Relaxed surfaces of Ti6GaGe (P-6m2)

Miller indices refer to the conventional cell with roughly a = 5.7 Å, c = 4.6 Å. A slab's termination, or an adsorbate's site, needn't be the most stable one. Unless it was free, the lattice is the bulk crystal's, which may come from another functional.

A (0001) slab with CO added as an adsorbate (CGa6Ge6OTi36), relaxed in RPBE with the first 24 atoms held:
50
Lattice="0 9.9593 0 -8.625 4.9796 0 0 0 21.6891" pbc="T T F"
Ge -5.75 3.32 5.993
Ge 0 3.32 5.993
Ge -2.875 8.299 5.993
Ti -1.406 0.812 6.191
Ti -2.875 3.356 6.191
Ti -7.219 5.792 6.191
Ti -4.281 5.792 6.191
Ti -1.469 5.792 6.191
Ti -5.75 8.335 6.191
Ti 0 8.335 6.191
Ti -7.156 10.771 6.191
Ti -4.344 10.771 6.191
Ga 0 0 8.43
Ti -4.346 2.509 8.43
Ti -1.404 2.509 8.43
Ti -5.75 4.941 8.43
Ti 0 4.941 8.43
Ga -2.875 4.98 8.43
Ti -7.221 7.489 8.43
Ti -4.279 7.489 8.43
Ti -1.471 7.489 8.43
Ti -2.875 9.921 8.43
Ga -5.75 9.959 8.43
Ti -7.154 12.468 8.43
Ti -1.41 0.833 10.837
Ti -2.883 3.343 10.847
Ti -7.202 5.748 10.794
Ti -4.345 5.829 10.786
Ti -1.461 5.805 10.847
Ge -8.62 8.297 10.808
Ti -5.704 8.343 10.794
Ge -2.87 8.299 10.751
Ti -0.015 8.293 10.783
Ti -7.176 10.764 10.837
Ti -4.314 10.805 10.783
Ge -5.747 13.275 10.751
Ti -5.693 4.895 13.038
Ti -4.21 7.463 13.038
Ti -1.451 7.548 13.026
Ti -2.908 9.908 13.011
Ti -4.388 12.421 13.026
Ti -7.159 12.504 13.011
Ga -2.932 5.013 13.123
Ti -7.14 7.442 13.08
Ga -5.722 9.966 13.147
Ga -8.617 14.911 13.147
Ti -1.389 2.54 13.188
Ti -0.019 4.913 13.188
C -8.324 8.125 14.437
O -0.784 3.772 14.841

A (0001) slab with CO added as an adsorbate (CGa6Ge6OTi36), relaxed in RPBE with the first 24 atoms held:
50
Lattice="0 9.9593 0 -8.625 4.9796 0 0 0 21.6891" pbc="T T F"
Ga 0 0 6.026
Ga -2.875 4.98 6.026
Ga -5.75 9.959 6.026
Ti -4.362 2.519 6.198
Ti -1.388 2.519 6.198
Ti -5.75 4.922 6.198
Ti 0 4.922 6.198
Ti -7.237 7.498 6.198
Ti -4.263 7.498 6.198
Ti -1.487 7.498 6.198
Ti -2.875 9.902 6.198
Ti -7.138 12.478 6.198
Ti -1.413 0.816 8.43
Ge -5.75 3.32 8.43
Ti -2.875 3.348 8.43
Ge 0 3.32 8.43
Ti -7.212 5.796 8.43
Ti -4.288 5.796 8.43
Ti -1.462 5.796 8.43
Ti -5.75 8.327 8.43
Ge -2.875 8.299 8.43
Ti 0 8.327 8.43
Ti -7.163 10.775 8.43
Ti -4.337 10.775 8.43
Ti -1.374 2.478 10.779
Ti -5.713 4.941 10.833
Ti -0.036 4.941 10.833
Ga -2.875 4.973 10.841
Ti -7.214 7.501 10.787
Ti -4.284 7.479 10.823
Ti -1.466 7.479 10.823
Ti -2.875 9.948 10.79
Ga -5.752 9.953 10.761
Ti -4.376 12.437 10.779
Ti -7.161 12.481 10.787
Ga -8.623 14.933 10.761
Ti -7.209 5.79 13.006
Ti -5.784 8.317 13.024
Ti -4.357 10.734 13.047
Ti -1.393 10.734 13.047
Ti -7.166 10.77 13.005
Ti -8.592 13.297 13.024
Ti -2.875 3.268 13.107
Ge -2.875 8.379 13.116
Ti -4.241 5.813 13.242
Ti -1.508 5.811 13.242
Ge -8.589 8.258 13.156
Ge -5.786 13.237 13.156
C -2.876 4.614 14.478
O -2.875 5.842 14.918
